Relaxed surfaces of Nb3N (Pnma)

Miller indices refer to the conventional cell with roughly a = 5.6 Å, b = 8.1 Å, c = 5.5 Å. A slab's termination, or an adsorbate's site, needn't be the most stable one. Unless it was free, the lattice is the bulk crystal's, which may come from another functional.

A (210) slab (16 N and 48 Nb atoms), relaxed in r2SCAN:
64
Lattice="5.4708 0 0 0 16.9511 0 0 0 25.2135" pbc="T T F"
N 2.755 0.526 7.699
Nb 3.573 9.001 8.406
Nb 4.536 0.561 8.513
Nb 1.798 4.55 8.458
N 5.403 5.505 8.646
Nb 0.912 12.83 8.613
Nb 2.006 15.868 8.563
Nb 0.591 7.584 8.725
N 2.767 13.903 8.674
Nb 0.965 10.225 8.826
Nb 1.81 1.851 8.886
Nb 4.636 3.574 9.148
Nb 3.571 11.997 9.085
Nb 3.579 6.337 9.333
Nb 4.604 14.763 9.362
N 5.461 1.739 10.028
N 2.811 10.146 9.952
Nb 0.869 5.59 10.699
Nb 1.883 14.021 10.773
Nb 4.674 9.951 11.004
Nb 0.709 16.911 11.01
Nb 3.62 1.523 11.095
Nb 2.076 8.456 11.051
N 2.77 6.452 11.32
N 5.442 14.925 11.339
Nb 1.859 11.334 11.445
Nb 0.911 2.913 11.522
Nb 3.509 4.452 11.615
Nb 4.701 12.902 11.597
Nb 4.657 7.338 11.935
Nb 3.557 15.81 11.925
N 0.011 11.143 12.563
N 2.746 2.72 12.65
Nb 1.922 6.525 13.279
Nb 0.822 15.004 13.289
Nb 1.966 0.961 13.617
Nb 0.773 9.41 13.599
Nb 3.646 10.95 13.692
Nb 4.595 2.529 13.768
N 0.035 7.411 13.894
N 2.707 15.889 13.875
Nb 0.885 12.339 14.118
Nb 1.939 3.912 14.21
Nb 4.811 5.407 14.163
Nb 3.444 13.903 14.203
Nb 4.618 16.793 14.441
Nb 3.604 8.272 14.514
N 2.726 12.123 15.185
N 0.076 3.717 15.262
Nb 0.844 7.526 15.881
Nb 1.868 16.051 15.852
Nb 0.836 1.866 16.129
Nb 1.9 10.289 16.066
Nb 4.545 12.012 16.327
Nb 3.701 3.637 16.388
Nb 3.326 6.279 16.488
N 0.032 16.911 16.54
Nb 3.647 1.033 16.601
N 2.667 8.358 16.567
Nb 1.8 13.302 16.701
Nb 4.741 14.946 16.651
Nb 0.838 4.862 16.808
Nb 4.533 9.313 16.756
N 0.02 13.337 17.515

A (210) slab with CO added as an adsorbate (1 C, 32 N, 96 Nb and 1 O atoms), relaxed in r2SCAN with the first 66 atoms held:
130
Lattice="10.9417 0 0 0 16.9511 0 0 0 25.2135" pbc="T T F"
N 2.755 0.526 6.449
N 8.226 0.526 6.449
Nb 1.798 4.55 7.208
Nb 7.269 4.55 7.208
Nb 3.573 9.001 7.156
Nb 9.044 9.001 7.156
Nb 4.536 0.561 7.263
Nb 10.007 0.561 7.263
Nb 2.006 15.868 7.313
Nb 7.477 15.868 7.313
N 5.403 5.505 7.396
N 10.873 5.505 7.396
Nb 0.912 12.83 7.363
Nb 6.382 12.83 7.363
N 2.767 13.903 7.424
N 8.238 13.903 7.424
Nb 0.591 7.584 7.475
Nb 6.061 7.584 7.475
Nb 1.81 1.851 7.636
Nb 7.281 1.851 7.636
Nb 0.965 10.225 7.576
Nb 6.436 10.225 7.576
Nb 3.571 11.997 7.835
Nb 9.042 11.997 7.835
Nb 4.636 3.574 7.898
Nb 10.107 3.574 7.898
Nb 3.579 6.337 8.083
Nb 9.05 6.337 8.083
Nb 4.604 14.763 8.112
Nb 10.075 14.763 8.112
N 2.811 10.146 8.702
N 8.282 10.146 8.702
N 5.461 1.739 8.778
N 10.932 1.739 8.778
Nb 0.869 5.59 9.449
Nb 6.34 5.59 9.449
Nb 1.883 14.021 9.523
Nb 7.354 14.021 9.523
Nb 3.62 1.523 9.845
Nb 9.091 1.523 9.845
Nb 2.076 8.456 9.801
Nb 7.547 8.456 9.801
Nb 4.674 9.951 9.754
Nb 10.145 9.951 9.754
Nb 0.709 16.911 9.76
Nb 6.18 16.911 9.76
N 2.77 6.452 10.07
N 8.241 6.452 10.07
N 5.442 14.925 10.089
N 10.913 14.925 10.089
Nb 1.859 11.334 10.195
Nb 7.33 11.334 10.195
Nb 0.911 2.913 10.272
Nb 6.381 2.913 10.272
Nb 4.701 12.902 10.347
Nb 10.172 12.902 10.347
Nb 3.509 4.452 10.365
Nb 8.98 4.452 10.365
Nb 4.657 7.338 10.685
Nb 10.128 7.338 10.685
Nb 3.557 15.81 10.675
Nb 9.028 15.81 10.675
N 0.011 11.143 11.313
N 5.482 11.143 11.313
N 2.746 2.72 11.4
N 8.217 2.72 11.4
Nb 1.926 6.535 12.025
Nb 7.407 6.523 12.032
Nb 0.816 14.993 12.031
Nb 6.271 15.015 12.049
Nb 6.253 9.411 12.349
Nb 1.97 0.959 12.374
Nb 7.429 0.958 12.366
Nb 0.775 9.409 12.352
Nb 3.648 10.949 12.442
Nb 9.114 10.948 12.437
Nb 4.594 2.531 12.505
Nb 10.053 2.513 12.516
N 5.518 7.417 12.639
N 2.697 15.889 12.621
N 8.159 15.884 12.629
N 0.046 7.404 12.651
Nb 1.92 3.939 12.928
Nb 4.829 5.413 12.893
Nb 10.296 5.405 12.934
Nb 0.882 12.335 12.868
Nb 6.352 12.338 12.875
Nb 3.433 13.897 12.942
Nb 7.422 3.905 12.964
Nb 8.904 13.899 12.961
Nb 4.58 16.802 13.227
Nb 10.071 16.781 13.211
Nb 3.614 8.274 13.258
Nb 9.088 8.264 13.267
N 2.722 12.126 13.933
N 8.193 12.118 13.939
N 0.093 3.682 14.033
N 5.566 3.712 13.98
Nb 0.867 7.53 14.647
Nb 6.332 7.533 14.628
Nb 1.837 16.006 14.57
Nb 7.28 16.053 14.601
Nb 1.907 10.283 14.814
Nb 7.392 10.285 14.82
Nb 0.781 1.81 14.932
Nb 6.262 1.857 14.876
Nb 9.174 3.645 15.142
Nb 3.733 3.678 15.113
Nb 4.541 12.018 15.073
Nb 10.015 11.989 15.079
Nb 8.849 6.276 15.245
Nb 3.37 6.362 15.245
N 2.689 8.384 15.326
N 8.15 8.351 15.322
N 10.911 16.826 15.276
N 5.401 16.937 15.296
Nb 9.074 1.027 15.351
Nb 1.791 13.299 15.445
Nb 4.71 14.939 15.419
Nb 10.152 14.9 15.433
Nb 6.316 4.88 15.531
Nb 4.564 9.345 15.476
Nb 10.028 9.291 15.501
Nb 7.264 13.307 15.454
Nb 3.515 1.007 15.594
Nb 0.967 4.615 15.675
C 2.186 2.871 16.349
N 0.015 13.31 16.273
N 5.484 13.338 16.272
O 1.879 1.633 16.829

A (210) slab with CO added as an adsorbate (1 C, 32 N, 96 Nb and 1 O atoms), relaxed in r2SCAN with the first 66 atoms held:
130
Lattice="10.9417 0 0 0 16.9511 0 0 0 25.2135" pbc="T T F"
N 2.755 0.526 6.449
N 8.226 0.526 6.449
Nb 1.798 4.55 7.208
Nb 7.269 4.55 7.208
Nb 3.573 9.001 7.156
Nb 9.044 9.001 7.156
Nb 4.536 0.561 7.263
Nb 10.007 0.561 7.263
Nb 2.006 15.868 7.313
Nb 7.477 15.868 7.313
N 5.403 5.505 7.396
N 10.873 5.505 7.396
Nb 0.912 12.83 7.363
Nb 6.382 12.83 7.363
N 2.767 13.903 7.424
N 8.238 13.903 7.424
Nb 0.591 7.584 7.475
Nb 6.061 7.584 7.475
Nb 1.81 1.851 7.636
Nb 7.281 1.851 7.636
Nb 0.965 10.225 7.576
Nb 6.436 10.225 7.576
Nb 3.571 11.997 7.835
Nb 9.042 11.997 7.835
Nb 4.636 3.574 7.898
Nb 10.107 3.574 7.898
Nb 3.579 6.337 8.083
Nb 9.05 6.337 8.083
Nb 4.604 14.763 8.112
Nb 10.075 14.763 8.112
N 2.811 10.146 8.702
N 8.282 10.146 8.702
N 5.461 1.739 8.778
N 10.932 1.739 8.778
Nb 0.869 5.59 9.449
Nb 6.34 5.59 9.449
Nb 1.883 14.021 9.523
Nb 7.354 14.021 9.523
Nb 3.62 1.523 9.845
Nb 9.091 1.523 9.845
Nb 2.076 8.456 9.801
Nb 7.547 8.456 9.801
Nb 4.674 9.951 9.754
Nb 10.145 9.951 9.754
Nb 0.709 16.911 9.76
Nb 6.18 16.911 9.76
N 2.77 6.452 10.07
N 8.241 6.452 10.07
N 5.442 14.925 10.089
N 10.913 14.925 10.089
Nb 1.859 11.334 10.195
Nb 7.33 11.334 10.195
Nb 0.911 2.913 10.272
Nb 6.381 2.913 10.272
Nb 4.701 12.902 10.347
Nb 10.172 12.902 10.347
Nb 3.509 4.452 10.365
Nb 8.98 4.452 10.365
Nb 4.657 7.338 10.685
Nb 10.128 7.338 10.685
Nb 3.557 15.81 10.675
Nb 9.028 15.81 10.675
N 0.011 11.143 11.313
N 5.482 11.143 11.313
N 2.746 2.72 11.4
N 8.217 2.72 11.4
Nb 1.917 6.532 12.031
Nb 7.388 6.523 12.028
Nb 0.82 15.006 12.037
Nb 6.29 15.004 12.039
Nb 0.765 9.418 12.349
Nb 6.258 9.409 12.343
Nb 1.982 0.974 12.385
Nb 7.432 0.962 12.368
Nb 9.119 10.944 12.435
Nb 3.652 10.961 12.444
Nb 4.586 2.534 12.497
Nb 10.057 2.523 12.517
N 0.035 7.409 12.645
N 5.509 7.402 12.639
N 2.708 15.892 12.623
N 8.175 15.887 12.622
Nb 1.875 3.929 12.932
Nb 4.792 5.407 12.947
Nb 10.267 5.411 12.947
Nb 0.887 12.349 12.857
Nb 6.359 12.337 12.876
Nb 3.447 13.904 12.948
Nb 8.913 13.896 12.949
Nb 7.402 3.912 12.979
Nb 3.612 8.3 13.219
Nb 4.61 16.78 13.207
Nb 10.079 16.788 13.195
Nb 9.086 8.259 13.276
N 2.727 12.14 13.925
N 8.208 12.114 13.934
N 0.038 3.697 14.045
N 5.532 3.697 14.013
Nb 0.885 7.544 14.612
Nb 6.334 7.53 14.622
Nb 1.852 16.036 14.59
Nb 7.34 16.035 14.599
Nb 1.909 10.312 14.809
Nb 7.408 10.279 14.821
Nb 0.833 1.842 14.861
Nb 6.277 1.847 14.875
Nb 3.633 3.464 15.092
Nb 4.546 12.038 15.086
Nb 10.039 11.985 15.065
Nb 9.13 3.639 15.152
Nb 8.796 6.242 15.249
N 8.151 8.346 15.328
N 2.703 8.418 15.287
N 0.013 16.9 15.285
N 5.523 16.88 15.29
Nb 9.104 1.034 15.356
Nb 3.447 6.484 15.386
Nb 4.594 9.417 15.4
Nb 1.801 13.298 15.447
Nb 4.759 14.918 15.407
Nb 10.202 14.933 15.403
Nb 3.629 0.889 15.461
Nb 10.028 9.273 15.538
Nb 7.295 13.288 15.46
Nb 0.986 4.805 15.619
Nb 6.145 4.858 15.605
N 0.015 13.319 16.256
N 5.527 13.33 16.293
C 2.779 4.816 16.592
O 4.152 4.875 16.746

A (210) slab with CO added as an adsorbate (1 C, 32 N, 96 Nb and 1 O atoms), relaxed in r2SCAN with the first 66 atoms held:
130
Lattice="10.9417 0 0 0 16.9511 0 0 0 25.2135" pbc="T T F"
N 2.755 0.526 6.449
N 8.226 0.526 6.449
Nb 1.798 4.55 7.208
Nb 7.269 4.55 7.208
Nb 3.573 9.001 7.156
Nb 9.044 9.001 7.156
Nb 4.536 0.561 7.263
Nb 10.007 0.561 7.263
Nb 2.006 15.868 7.313
Nb 7.477 15.868 7.313
N 5.403 5.505 7.396
N 10.873 5.505 7.396
Nb 0.912 12.83 7.363
Nb 6.382 12.83 7.363
N 2.767 13.903 7.424
N 8.238 13.903 7.424
Nb 0.591 7.584 7.475
Nb 6.061 7.584 7.475
Nb 1.81 1.851 7.636
Nb 7.281 1.851 7.636
Nb 0.965 10.225 7.576
Nb 6.436 10.225 7.576
Nb 3.571 11.997 7.835
Nb 9.042 11.997 7.835
Nb 4.636 3.574 7.898
Nb 10.107 3.574 7.898
Nb 3.579 6.337 8.083
Nb 9.05 6.337 8.083
Nb 4.604 14.763 8.112
Nb 10.075 14.763 8.112
N 2.811 10.146 8.702
N 8.282 10.146 8.702
N 5.461 1.739 8.778
N 10.932 1.739 8.778
Nb 0.869 5.59 9.449
Nb 6.34 5.59 9.449
Nb 1.883 14.021 9.523
Nb 7.354 14.021 9.523
Nb 3.62 1.523 9.845
Nb 9.091 1.523 9.845
Nb 2.076 8.456 9.801
Nb 7.547 8.456 9.801
Nb 4.674 9.951 9.754
Nb 10.145 9.951 9.754
Nb 0.709 16.911 9.76
Nb 6.18 16.911 9.76
N 2.77 6.452 10.07
N 8.241 6.452 10.07
N 5.442 14.925 10.089
N 10.913 14.925 10.089
Nb 1.859 11.334 10.195
Nb 7.33 11.334 10.195
Nb 0.911 2.913 10.272
Nb 6.381 2.913 10.272
Nb 4.701 12.902 10.347
Nb 10.172 12.902 10.347
Nb 3.509 4.452 10.365
Nb 8.98 4.452 10.365
Nb 4.657 7.338 10.685
Nb 10.128 7.338 10.685
Nb 3.557 15.81 10.675
Nb 9.028 15.81 10.675
N 0.011 11.143 11.313
N 5.482 11.143 11.313
N 2.746 2.72 11.4
N 8.217 2.72 11.4
Nb 1.928 6.518 12.02
Nb 7.415 6.547 12.034
Nb 0.825 15.003 12.037
Nb 6.3 14.997 12.038
Nb 0.779 9.41 12.308
Nb 6.235 9.402 12.347
Nb 1.965 0.958 12.374
Nb 7.444 0.958 12.372
Nb 3.649 10.946 12.435
Nb 9.107 10.955 12.407
Nb 4.592 2.515 12.513
Nb 10.057 2.526 12.526
N 0.04 7.421 12.63
N 5.509 7.402 12.643
N 2.709 15.882 12.629
N 8.184 15.875 12.627
Nb 4.813 5.399 12.906
Nb 10.313 5.402 12.924
Nb 0.897 12.335 12.861
Nb 6.374 12.319 12.875
Nb 1.934 3.901 12.988
Nb 7.403 3.915 12.957
Nb 3.459 13.897 12.961
Nb 8.92 13.882 12.978
Nb 4.618 16.776 13.199
Nb 10.09 16.779 13.198
Nb 3.608 8.269 13.277
Nb 9.106 8.315 13.296
N 2.734 12.106 13.931
N 8.233 12.075 13.948
N 5.534 3.694 14.001
N 0.086 3.711 14.07
Nb 6.301 7.479 14.632
Nb 0.821 7.554 14.605
Nb 1.863 16.037 14.605
Nb 7.34 16.035 14.605
Nb 1.879 10.29 14.795
Nb 7.406 10.26 14.809
Nb 0.831 1.849 14.883
Nb 6.306 1.849 14.874
Nb 3.679 3.631 15.13
Nb 9.129 3.593 15.088
Nb 10.081 11.884 15.091
Nb 4.556 11.997 15.064
Nb 3.321 6.266 15.213
Nb 8.801 6.257 15.25
N 8.116 8.32 15.3
N 2.67 8.36 15.316
N 0.034 16.884 15.288
N 5.502 16.893 15.292
Nb 3.641 1.022 15.355
Nb 9.114 0.988 15.37
Nb 1.806 13.268 15.448
Nb 7.305 13.275 15.443
Nb 4.751 14.928 15.415
Nb 10.217 14.901 15.394
Nb 4.527 9.3 15.523
Nb 6.242 4.808 15.576
Nb 0.703 5.044 15.697
Nb 9.939 8.866 16.021
N 0 13.259 16.235
N 5.517 13.313 16.25
C 10.656 6.992 16.619
O 0.174 6.007 17.394

A (100) slab with H added as an adsorbate (1 H, 16 N and 48 Nb atoms), relaxed in r2SCAN with the first 32 atoms held:
65
Lattice="5.4708 8.014 0 -5.4708 8.014 0 0 0 24.8624" pbc="T T F"
Nb 0.917 3.282 6.36
Nb -4.554 8.739 6.36
Nb 0.917 8.739 6.36
Nb 0.917 11.296 6.36
Nb -1.897 10.018 6.823
Nb 3.574 10.018 6.823
N -2.696 4.031 6.987
N -2.696 7.99 6.987
N 2.775 7.99 6.987
N -2.696 12.045 6.987
Nb -3.465 6.011 7.521
Nb 2.006 6.011 7.521
Nb -0.885 4.56 7.913
Nb -0.885 7.461 7.913
Nb 4.585 7.461 7.913
Nb -0.885 12.574 7.913
Nb 1.844 3.428 8.915
Nb -3.627 8.594 8.915
Nb 1.844 8.594 8.915
Nb 1.844 11.442 8.915
Nb -0.776 2.004 9.37
Nb -0.776 10.018 9.37
N -0.035 4.017 9.805
N -0.035 8.004 9.805
N 5.436 8.004 9.805
N -0.035 12.031 9.805
Nb 0.717 6.011 10.203
Nb 0.717 14.025 10.203
Nb -1.906 4.605 10.703
Nb -1.906 7.416 10.703
Nb 3.565 7.416 10.703
Nb -1.906 12.619 10.703
Nb 0.83 3.407 11.657
Nb -4.643 8.614 11.662
Nb 0.83 8.614 11.657
Nb 0.828 11.421 11.662
Nb -2.022 10.017 12.155
Nb 3.449 10.018 12.155
N 2.7 4 12.558
N -2.772 8.022 12.557
N 2.7 8.021 12.558
N 2.699 12.013 12.557
Nb -3.518 6.011 13.009
Nb 1.953 6.011 12.991
Nb -0.892 4.587 13.444
Nb -0.892 7.434 13.444
Nb 4.574 7.435 13.452
Nb -0.897 12.6 13.452
Nb 1.848 3.451 14.445
Nb -3.619 8.571 14.444
Nb 1.848 8.57 14.445
Nb 1.852 11.464 14.444
Nb -0.727 2.003 14.838
Nb -0.727 10.018 14.838
N 0.036 3.974 15.372
N -5.424 8.048 15.376
N 0.036 8.048 15.372
N 0.047 11.987 15.376
Nb 0.841 6.011 15.54
Nb 0.83 14.025 15.578
Nb -1.801 4.722 16.008
Nb -1.801 7.299 16.008
Nb 3.66 7.296 15.989
Nb -1.811 12.739 15.989
H -3.111 6.011 16.967

A (100) slab (16 N and 48 Nb atoms), relaxed in r2SCAN with the first 32 atoms held:
64
Lattice="5.4708 8.014 0 -5.4708 8.014 0 0 0 24.8624" pbc="T T F"
Nb 0.917 3.282 6.36
Nb -4.554 8.739 6.36
Nb 0.917 8.739 6.36
Nb 0.917 11.296 6.36
Nb -1.897 10.018 6.823
Nb 3.574 10.018 6.823
N -2.696 4.031 6.987
N -2.696 7.99 6.987
N 2.775 7.99 6.987
N -2.696 12.045 6.987
Nb -3.465 6.011 7.521
Nb 2.006 6.011 7.521
Nb -0.885 4.56 7.913
Nb -0.885 7.461 7.913
Nb 4.585 7.461 7.913
Nb -0.885 12.574 7.913
Nb 1.844 3.428 8.915
Nb -3.627 8.594 8.915
Nb 1.844 8.594 8.915
Nb 1.844 11.442 8.915
Nb -0.776 2.004 9.37
Nb -0.776 10.018 9.37
N -0.035 4.017 9.805
N -0.035 8.004 9.805
N 5.436 8.004 9.805
N -0.035 12.031 9.805
Nb 0.717 6.011 10.203
Nb 0.717 14.025 10.203
Nb -1.906 4.605 10.703
Nb -1.906 7.416 10.703
Nb 3.565 7.416 10.703
Nb -1.906 12.619 10.703
Nb 0.829 3.408 11.659
Nb -4.641 8.613 11.659
Nb 0.829 8.613 11.659
Nb 0.83 11.422 11.659
Nb -2.021 10.018 12.159
Nb 3.45 10.018 12.159
N 2.7 3.997 12.558
N -2.771 8.024 12.558
N 2.7 8.024 12.558
N 2.7 12.011 12.558
Nb -3.51 6.011 12.992
Nb 1.961 6.011 12.992
Nb -0.891 4.586 13.447
Nb -0.891 7.435 13.447
Nb 4.58 7.435 13.447
Nb -0.89 12.6 13.447
Nb 1.849 3.453 14.449
Nb -3.622 8.568 14.449
Nb 1.849 8.568 14.449
Nb 1.849 11.467 14.449
Nb -0.73 2.003 14.842
Nb -0.73 10.018 14.842
N 0.038 3.983 15.373
N -5.434 8.037 15.373
N 0.038 8.038 15.373
N 0.037 11.998 15.373
Nb 0.838 6.011 15.539
Nb 0.84 14.025 15.539
Nb -1.819 4.735 16.004
Nb -1.819 7.286 16.004
Nb 3.652 7.285 16.004
Nb -1.818 12.75 16.004

A (102) slab with H added as an adsorbate (1 H, 32 N and 96 Nb atoms), relaxed in r2SCAN with the first 66 atoms held:
129
Lattice="8.014 0 0 0 24.6323 0 0 0 24.5829" pbc="T T F"
N 0.058 0.021 6.349
N 3.949 0.021 6.349
Nb 2.004 0.201 6.949
Nb 0.651 8.78 7.108
Nb 3.356 8.78 7.108
Nb 0.622 20.828 7.139
Nb 3.385 20.828 7.139
Nb 2.004 2.991 7.206
N 4.021 3.763 7.186
N 8 3.763 7.186
Nb 2.004 12.035 7.15
Nb 4.598 1.722 7.288
Nb 7.423 1.722 7.288
Nb 0.562 5.767 7.347
Nb 3.445 5.767 7.347
Nb 2.004 15.082 7.415
N 0.022 15.928 7.368
N 3.985 15.928 7.368
Nb 0.57 17.932 7.512
Nb 3.437 17.932 7.512
Nb 4.693 13.963 7.573
Nb 7.329 13.963 7.573
Nb 4.549 23.299 7.617
Nb 7.472 23.299 7.617
Nb 6.011 4.312 7.773
Nb 6.011 7.348 7.785
Nb 4.494 11.158 7.803
Nb 7.527 11.158 7.803
Nb 6.011 19.537 7.897
Nb 6.011 16.491 7.951
N 0.014 7.42 8.55
N 3.993 7.42 8.55
N 0.009 19.605 8.673
N 3.998 19.605 8.673
Nb 2.004 22.708 9.098
Nb 0.578 3.8 9.418
Nb 3.429 3.8 9.418
Nb 2.004 7.329 9.376
Nb 2.004 10.39 9.396
Nb 2.004 19.566 9.493
Nb 0.599 0.835 9.629
Nb 3.408 0.835 9.629
Nb 0.597 16.056 9.617
Nb 3.41 16.056 9.617
N 0.013 23.4 9.71
N 3.994 23.4 9.71
Nb 4.612 9.038 9.842
Nb 7.409 9.038 9.842
Nb 0.619 13.117 9.822
Nb 3.388 13.117 9.822
Nb 4.587 21.332 9.815
Nb 7.435 21.332 9.815
N 0.007 11.084 9.869
N 4 11.084 9.869
Nb 6.011 2.498 10.034
Nb 4.587 6.149 10.138
Nb 7.434 6.149 10.138
Nb 6.011 24.052 10.11
Nb 6.011 11.726 10.306
Nb 6.011 14.779 10.274
Nb 4.591 18.419 10.307
Nb 7.43 18.419 10.307
N 4.01 2.452 10.942
N 8.011 2.452 10.942
N 0.003 14.724 11.141
N 4.004 14.724 11.141
Nb 2.004 2.4 11.812
Nb 2.004 5.451 11.765
Nb 0.584 23.39 11.775
Nb 3.423 23.39 11.775
Nb 0.581 11.026 11.945
Nb 3.426 11.026 11.945
Nb 2.004 14.679 12.048
Nb 2.004 17.757 11.973
N 4.012 6.092 12.215
N 8.009 6.092 12.215
Nb 0.604 8.137 12.244
Nb 3.403 8.137 12.244
Nb 4.624 4.057 12.265
Nb 7.397 4.057 12.265
Nb 0.58 20.477 12.268
Nb 3.427 20.477 12.268
N 4.02 18.409 12.373
N 8.001 18.409 12.373
Nb 4.604 1.12 12.466
Nb 7.417 1.12 12.466
Nb 4.606 16.341 12.453
Nb 7.415 16.341 12.453
Nb 6.011 22.243 12.589
Nb 6.011 6.792 12.688
Nb 6.011 9.856 12.707
Nb 4.585 13.375 12.665
Nb 7.436 13.375 12.665
Nb 6.011 19.099 12.988
N 4.016 22.205 13.411
N 8.005 22.205 13.411
N 4.022 9.756 13.534
N 7.999 9.756 13.534
Nb 2.004 0.682 14.134
Nb 2.004 22.277 14.185
Nb 0.496 6.029 14.28
Nb 3.511 6.029 14.28
Nb 2.004 9.831 14.301
Nb 2.004 12.864 14.31
Nb 0.68 3.207 14.52
Nb 3.327 3.207 14.52
Nb 0.542 18.51 14.465
Nb 3.465 18.51 14.465
Nb 4.579 23.88 14.567
Nb 7.442 23.88 14.567
N 4.027 1.25 14.713
N 7.994 1.25 14.713
Nb 6.011 2.101 14.663
Nb 4.567 11.41 14.738
Nb 7.454 11.41 14.738
Nb 0.591 15.455 14.794
Nb 3.416 15.455 14.794
Nb 6.011 5.149 14.917
N 0.014 13.414 14.897
N 3.993 13.414 14.897
Nb 6.011 14.186 14.876
Nb 4.629 20.98 14.943
Nb 7.392 20.98 14.943
Nb 4.664 8.395 14.976
Nb 7.357 8.395 14.976
Nb 6.011 16.977 15.133
H 2.004 4.785 15.222
N 4.065 17.156 15.733
N 7.956 17.156 15.733

A (102) slab with H added as an adsorbate (1 H, 32 N and 96 Nb atoms), relaxed in r2SCAN with the first 66 atoms held:
129
Lattice="8.014 0 0 0 24.6323 0 0 0 24.5829" pbc="T T F"
N 0.058 0.021 6.349
N 3.949 0.021 6.349
Nb 2.004 0.201 6.949
Nb 0.651 8.78 7.108
Nb 3.356 8.78 7.108
Nb 0.622 20.828 7.139
Nb 3.385 20.828 7.139
Nb 2.004 2.991 7.206
N 4.021 3.763 7.186
N 8 3.763 7.186
Nb 2.004 12.035 7.15
Nb 4.598 1.722 7.288
Nb 7.423 1.722 7.288
Nb 0.562 5.767 7.347
Nb 3.445 5.767 7.347
Nb 2.004 15.082 7.415
N 0.022 15.928 7.368
N 3.985 15.928 7.368
Nb 0.57 17.932 7.512
Nb 3.437 17.932 7.512
Nb 4.693 13.963 7.573
Nb 7.329 13.963 7.573
Nb 4.549 23.299 7.617
Nb 7.472 23.299 7.617
Nb 6.011 4.312 7.773
Nb 6.011 7.348 7.785
Nb 4.494 11.158 7.803
Nb 7.527 11.158 7.803
Nb 6.011 19.537 7.897
Nb 6.011 16.491 7.951
N 0.014 7.42 8.55
N 3.993 7.42 8.55
N 0.009 19.605 8.673
N 3.998 19.605 8.673
Nb 2.004 22.708 9.098
Nb 0.578 3.8 9.418
Nb 3.429 3.8 9.418
Nb 2.004 7.329 9.376
Nb 2.004 10.39 9.396
Nb 2.004 19.566 9.493
Nb 0.599 0.835 9.629
Nb 3.408 0.835 9.629
Nb 0.597 16.056 9.617
Nb 3.41 16.056 9.617
N 0.013 23.4 9.71
N 3.994 23.4 9.71
Nb 4.612 9.038 9.842
Nb 7.409 9.038 9.842
Nb 0.619 13.117 9.822
Nb 3.388 13.117 9.822
Nb 4.587 21.332 9.815
Nb 7.435 21.332 9.815
N 0.007 11.084 9.869
N 4 11.084 9.869
Nb 6.011 2.498 10.034
Nb 4.587 6.149 10.138
Nb 7.434 6.149 10.138
Nb 6.011 24.052 10.11
Nb 6.011 11.726 10.306
Nb 6.011 14.779 10.274
Nb 4.591 18.419 10.307
Nb 7.43 18.419 10.307
N 4.01 2.452 10.942
N 8.011 2.452 10.942
N 0.003 14.724 11.141
N 4.004 14.724 11.141
Nb 2.004 2.395 11.804
Nb 1.997 5.447 11.759
Nb 0.584 23.393 11.776
Nb 3.422 23.391 11.776
Nb 0.586 11.038 11.941
Nb 3.431 11.021 11.946
Nb 2.003 14.678 12.048
Nb 2.003 17.757 11.972
N 4.008 6.084 12.226
N 8.011 6.095 12.212
Nb 0.604 8.141 12.234
Nb 4.627 4.056 12.263
Nb 7.402 4.06 12.259
Nb 3.404 8.131 12.255
Nb 0.579 20.479 12.268
Nb 3.426 20.478 12.268
N 4.02 18.41 12.373
N 8.001 18.41 12.373
Nb 4.604 1.119 12.465
Nb 7.42 1.123 12.467
Nb 4.606 16.342 12.452
Nb 7.415 16.343 12.453
Nb 6.01 22.245 12.589
Nb 6.017 6.781 12.705
Nb 6.015 9.851 12.707
Nb 4.585 13.375 12.667
Nb 7.435 13.38 12.665
Nb 6.01 19.101 12.987
N 4.015 22.204 13.41
N 8.004 22.206 13.409
N 4.035 9.761 13.546
N 8.009 9.767 13.516
Nb 2.003 0.688 14.139
Nb 2.002 22.277 14.185
Nb 0.513 6.023 14.273
Nb 3.526 5.992 14.298
Nb 2.002 9.832 14.291
Nb 2.004 12.868 14.312
Nb 0.681 3.221 14.51
Nb 3.317 3.217 14.495
Nb 0.542 18.513 14.464
Nb 3.464 18.512 14.465
Nb 4.576 23.876 14.57
Nb 7.443 23.879 14.569
N 4.031 1.247 14.717
N 7.987 1.253 14.718
Nb 6.007 2.094 14.675
Nb 4.569 11.415 14.735
Nb 7.455 11.411 14.734
Nb 0.592 15.46 14.794
Nb 3.416 15.459 14.794
Nb 6.033 5.07 14.944
Nb 4.708 8.352 14.939
N 0.014 13.419 14.897
N 3.993 13.42 14.902
Nb 6.011 14.19 14.876
Nb 4.628 20.98 14.942
Nb 7.392 20.984 14.944
Nb 7.415 8.429 14.983
Nb 6.01 16.982 15.133
N 4.065 17.159 15.733
N 7.955 17.16 15.733
H 4.679 6.468 15.855
